Relaxed structures: R3m MoS2(0001) on R-3c Al2O3(0001)

9 cells of MoS2(0001) on 4 of Al2O3(0001), with [11-20] along [1-210]; the film is strained by −0.4% and −0.4% in the plane and +0.6% along its normal. The learned potential PET-MAD placed the film on the substrate, for up to three pairs of terminations. DFT then relaxed up to 6 Å on each side of the interface, with the rest of the substrate held and the rest of the film rigid, and the same atoms of each slab alone.

The interface (64 Al, 36 Mo, 96 O and 72 S atoms), relaxed in r2SCAN+rVV10:
268
Lattice="9.4981 0 0 -4.7491 8.2256 0 0 0 53.76" pbc="T T F"
Al 0.001 2.742 6.919
Al 4.75 2.742 6.919
Al -2.374 6.855 6.919
Al 2.375 6.855 6.919
O 3.249 0.062 7.112
O 7.998 0.062 7.112
O 0.804 1.268 7.112
O 5.553 1.268 7.112
O 3.071 2.781 7.111
O 7.82 2.781 7.111
O 0.875 4.175 7.112
O 5.624 4.175 7.112
O -1.571 5.381 7.112
O 3.178 5.381 7.112
O 0.697 6.894 7.111
O 5.446 6.894 7.111
Al 2.375 1.37 7.995
Al 7.124 1.37 7.995
Al 0 5.483 7.995
Al 4.749 5.483 7.995
Al 0 0 8.258
Al 4.749 0 8.258
Al -2.374 4.112 8.258
Al 2.375 4.112 8.258
O 1.637 0.089 9.259
O 6.386 0.089 9.259
O 3.853 1.371 9.26
O 8.602 1.371 9.26
O 1.634 2.649 9.258
O 6.383 2.649 9.258
O -0.737 4.202 9.259
O 4.012 4.202 9.259
O 1.478 5.484 9.26
O 6.227 5.484 9.26
O -0.74 6.762 9.258
O 4.009 6.762 9.258
Al 0 2.741 10.133
Al 4.749 2.741 10.133
Al -2.375 6.854 10.133
Al 2.375 6.854 10.133
Al 2.374 1.371 10.59
Al 7.123 1.371 10.59
Al 0 5.484 10.59
Al 4.749 5.484 10.59
O 0.727 1.482 11.436
O 5.476 1.482 11.436
O -1.454 2.742 11.436
O 3.295 2.742 11.436
O 0.727 4.001 11.436
O 5.476 4.001 11.436
O -1.647 5.595 11.436
O 3.102 5.595 11.436
O -3.829 6.855 11.436
O 0.92 6.855 11.436
O -1.647 8.114 11.436
O 3.102 8.114 11.436
Al 0 0 12.274
Al 4.749 0 12.274
Al -2.375 4.113 12.274
Al 2.375 4.113 12.274
Al 0 2.742 12.757
Al 4.749 2.742 12.757
Al -2.375 6.855 12.757
Al 2.374 6.855 12.757
O 1.454 0 13.595
O 6.203 0 13.595
O -0.727 1.26 13.595
O 4.022 1.26 13.595
O 1.647 2.853 13.595
O 6.396 2.853 13.595
O -0.92 4.113 13.595
O 3.829 4.113 13.595
O -3.102 5.372 13.595
O 1.647 5.372 13.595
O -0.727 6.966 13.595
O 4.022 6.966 13.595
Al 2.374 1.371 14.433
Al 7.124 1.371 14.433
Al 0 5.484 14.433
Al 4.749 5.484 14.433
Al 0 0 14.915
Al 4.749 0 14.915
Al -2.375 4.113 14.915
Al 2.375 4.113 14.915
O 3.102 0.111 15.753
O 7.851 0.111 15.753
O 0.92 1.371 15.753
O 5.669 1.371 15.753
O 3.102 2.631 15.753
O 7.851 2.631 15.753
O 0.727 4.224 15.753
O 5.476 4.224 15.753
O -1.454 5.484 15.753
O 3.295 5.484 15.753
O 0.727 6.743 15.753
O 5.476 6.743 15.753
Al 0 2.742 16.591
Al 4.749 2.742 16.591
Al -2.375 6.855 16.591
Al 2.374 6.855 16.591
Al 2.374 1.371 17.074
Al 7.124 1.371 17.074
Al 0 5.484 17.074
Al 4.749 5.484 17.074
O -0.727 1.482 17.912
O 4.022 1.482 17.912
O 1.454 2.742 17.912
O 6.203 2.742 17.912
O -0.727 4.001 17.912
O 4.022 4.001 17.912
O -3.102 5.595 17.912
O 1.647 5.595 17.912
O -0.92 6.855 17.912
O 3.829 6.855 17.912
O -3.102 8.114 17.912
O 1.647 8.114 17.912
Al 0 0 18.761
Al -2.369 4.112 18.754
Al 2.372 4.118 18.753
Al -0.003 8.22 18.754
Al 0.001 2.736 19.224
Al 4.75 2.742 19.203
Al -2.38 6.857 19.224
Al 2.379 6.858 19.225
O 3.277 0.002 20.082
O 8.027 0.011 20.091
O 0.746 1.269 20.09
O 5.488 1.291 20.105
O 3.124 2.827 20.105
O 7.858 2.837 20.082
O 0.903 4.11 20.08
O 5.636 4.108 20.104
O -1.642 5.389 20.081
O 3.113 5.386 20.081
O 5.476 6.946 20.092
O 0.738 6.952 20.079
Al 2.365 1.353 21.094
Al 7.145 1.371 21.095
Al 0.001 5.484 21.068
Al 4.738 5.502 21.095
Al -2.374 4.118 21.346
Al 2.369 4.111 21.345
Al 0.007 8.222 21.345
Al -0.001 0.001 21.367
O 1.579 0.062 22.244
O 6.325 0.101 22.245
O 3.867 1.298 22.235
O 8.656 1.339 22.244
O 1.677 2.699 22.244
O 6.439 2.698 22.235
O -0.814 4.23 22.224
O 3.942 4.227 22.233
O 1.493 5.406 22.222
O 6.249 5.425 22.245
O -0.677 6.815 22.222
O 4.012 6.828 22.246
Al 4.749 2.741 22.28
Al 0.009 2.783 22.54
Al -2.343 6.83 22.533
Al 2.337 6.84 22.548
S 1.613 0.922 25.191
S 4.796 0.919 25.188
S 7.95 0.903 25.192
S 0.048 3.601 25.158
S 3.203 3.645 25.189
S 6.362 3.663 25.189
S -1.6 6.415 25.159
S 1.662 6.436 25.158
S 4.799 6.401 25.191
Mo 3.201 0.01 26.736
Mo -1.552 2.734 26.737
Mo 0.037 5.484 26.668
Mo 3.215 5.482 26.735
Mo 0.038 0 26.759
Mo 6.372 0.01 26.75
Mo 1.628 2.735 26.75
Mo 4.787 2.742 26.753
Mo -3.137 5.481 26.752
S 1.627 0.914 28.312
S 4.783 0.912 28.308
S 7.951 0.919 28.312
S 0.034 3.68 28.265
S 3.204 3.661 28.307
S 6.374 3.653 28.308
S -1.522 6.39 28.266
S 1.603 6.382 28.264
S 4.783 6.393 28.312
S 0.043 1.83 31.388
S 3.209 1.83 31.388
S 6.375 1.83 31.388
S -1.54 4.572 31.388
S 1.626 4.572 31.388
S 4.792 4.572 31.388
S -3.123 7.314 31.388
S 0.043 7.314 31.388
S 3.209 7.314 31.388
Mo 1.626 0.916 32.947
Mo 4.792 0.916 32.947
Mo 7.958 0.916 32.947
Mo 0.043 3.658 32.947
Mo 3.209 3.658 32.947
Mo 6.375 3.658 32.947
Mo -1.54 6.4 32.947
Mo 1.626 6.4 32.947
Mo 4.792 6.4 32.947
S 0.043 1.83 34.504
S 3.209 1.83 34.504
S 6.375 1.83 34.504
S -1.54 4.572 34.504
S 1.626 4.572 34.504
S 4.792 4.572 34.504
S -3.123 7.314 34.504
S 0.043 7.314 34.504
S 3.209 7.314 34.504
S 0.043 0.002 37.627
S 3.209 0.002 37.627
S 6.375 0.002 37.627
S -1.54 2.744 37.627
S 1.626 2.744 37.627
S 4.792 2.744 37.627
S -3.123 5.486 37.627
S 0.043 5.486 37.627
S 3.209 5.486 37.627
Mo 0.043 1.83 39.185
Mo 3.209 1.83 39.185
Mo 6.375 1.83 39.185
Mo -1.54 4.572 39.185
Mo 1.626 4.572 39.185
Mo 4.792 4.572 39.185
Mo -3.123 7.314 39.185
Mo 0.043 7.314 39.185
Mo 3.209 7.314 39.185
S 0.043 0.002 40.743
S 3.209 0.002 40.743
S 6.375 0.002 40.743
S -1.54 2.744 40.743
S 1.626 2.744 40.743
S 4.792 2.744 40.743
S -3.123 5.486 40.743
S 0.043 5.486 40.743
S 3.209 5.486 40.743
S 1.623 0.927 43.779
S 4.789 0.927 43.779
S 7.955 0.927 43.779
S 0.04 3.668 43.779
S 3.206 3.668 43.779
S 6.372 3.668 43.779
S -1.543 6.41 43.779
S 1.623 6.41 43.779
S 4.789 6.41 43.779
Mo 0.04 0.011 45.335
Mo 3.206 0.011 45.335
Mo 6.372 0.011 45.335
Mo -1.543 2.753 45.335
Mo 1.623 2.753 45.335
Mo 4.789 2.753 45.335
Mo -3.126 5.495 45.335
Mo 0.04 5.495 45.335
Mo 3.206 5.495 45.335
S 1.623 0.926 46.893
S 4.789 0.926 46.893
S 7.955 0.926 46.893
S 0.04 3.667 46.893
S 3.206 3.667 46.893
S 6.372 3.667 46.893
S -1.543 6.409 46.893
S 1.623 6.409 46.893
S 4.789 6.409 46.893

The strained slab of R3m MoS2(0001) alone (36 Mo and 72 S atoms), relaxed in r2SCAN+rVV10:
108
Lattice="9.4981 0 0 -4.7491 8.2256 0 0 0 35.84" pbc="T T F"
S 1.641 0.92 7.089
S 4.807 0.921 7.09
S 7.973 0.921 7.09
S 0.057 3.662 7.09
S 3.224 3.662 7.089
S 6.39 3.663 7.09
S -1.525 6.404 7.09
S 1.641 6.404 7.09
S 4.807 6.404 7.09
Mo 0.057 0.006 8.647
Mo 3.223 0.006 8.647
Mo 6.389 0.006 8.647
Mo -1.526 2.748 8.647
Mo 1.64 2.747 8.646
Mo 4.806 2.748 8.647
Mo -3.109 5.49 8.647
Mo 0.057 5.489 8.647
Mo 3.223 5.489 8.647
S 1.64 0.922 10.204
S 4.807 0.922 10.204
S 7.973 0.921 10.204
S 0.058 3.663 10.203
S 3.223 3.663 10.203
S 6.39 3.664 10.204
S -1.525 6.405 10.204
S 1.641 6.405 10.203
S 4.807 6.405 10.204
S 0.058 1.841 13.246
S 3.224 1.841 13.246
S 6.39 1.841 13.246
S -1.526 4.583 13.246
S 1.641 4.583 13.246
S 4.807 4.583 13.246
S -3.109 7.325 13.246
S 0.058 7.325 13.246
S 3.224 7.325 13.246
Mo 1.641 0.927 14.805
Mo 4.807 0.927 14.805
Mo 7.973 0.927 14.805
Mo 0.057 3.669 14.805
Mo 3.224 3.669 14.805
Mo 6.39 3.669 14.805
Mo -1.526 6.411 14.805
Mo 1.64 6.411 14.805
Mo 4.807 6.411 14.805
S 0.058 1.841 16.362
S 3.224 1.841 16.362
S 6.39 1.841 16.362
S -1.525 4.583 16.362
S 1.641 4.583 16.362
S 4.807 4.583 16.362
S -3.109 7.325 16.362
S 0.058 7.325 16.362
S 3.224 7.325 16.362
S 0.058 0.013 19.485
S 3.224 0.013 19.485
S 6.39 0.013 19.485
S -1.526 2.755 19.485
S 1.641 2.755 19.485
S 4.807 2.755 19.485
S -3.109 5.497 19.485
S 0.058 5.497 19.485
S 3.224 5.497 19.485
Mo 0.057 1.841 21.044
Mo 3.224 1.841 21.044
Mo 6.39 1.841 21.044
Mo -1.526 4.583 21.044
Mo 1.641 4.583 21.044
Mo 4.807 4.583 21.044
Mo -3.109 7.325 21.044
Mo 0.057 7.325 21.044
Mo 3.224 7.325 21.044
S 0.058 0.013 22.601
S 3.224 0.013 22.601
S 6.39 0.013 22.601
S -1.525 2.755 22.601
S 1.641 2.755 22.601
S 4.807 2.755 22.601
S -3.109 5.497 22.601
S 0.058 5.497 22.601
S 3.224 5.497 22.601
S 1.638 0.938 25.637
S 4.804 0.938 25.637
S 7.97 0.938 25.637
S 0.055 3.68 25.637
S 3.221 3.68 25.637
S 6.387 3.68 25.637
S -1.528 6.422 25.637
S 1.638 6.422 25.637
S 4.804 6.422 25.637
Mo 0.055 0.022 27.194
Mo 3.221 0.022 27.194
Mo 6.387 0.022 27.194
Mo -1.529 2.764 27.194
Mo 1.638 2.764 27.194
Mo 4.804 2.764 27.194
Mo -3.112 5.506 27.194
Mo 0.055 5.506 27.194
Mo 3.221 5.506 27.194
S 1.638 0.937 28.751
S 4.804 0.937 28.751
S 7.97 0.937 28.751
S 0.055 3.679 28.751
S 3.221 3.679 28.751
S 6.387 3.679 28.751
S -1.528 6.421 28.751
S 1.638 6.421 28.751
S 4.804 6.421 28.751
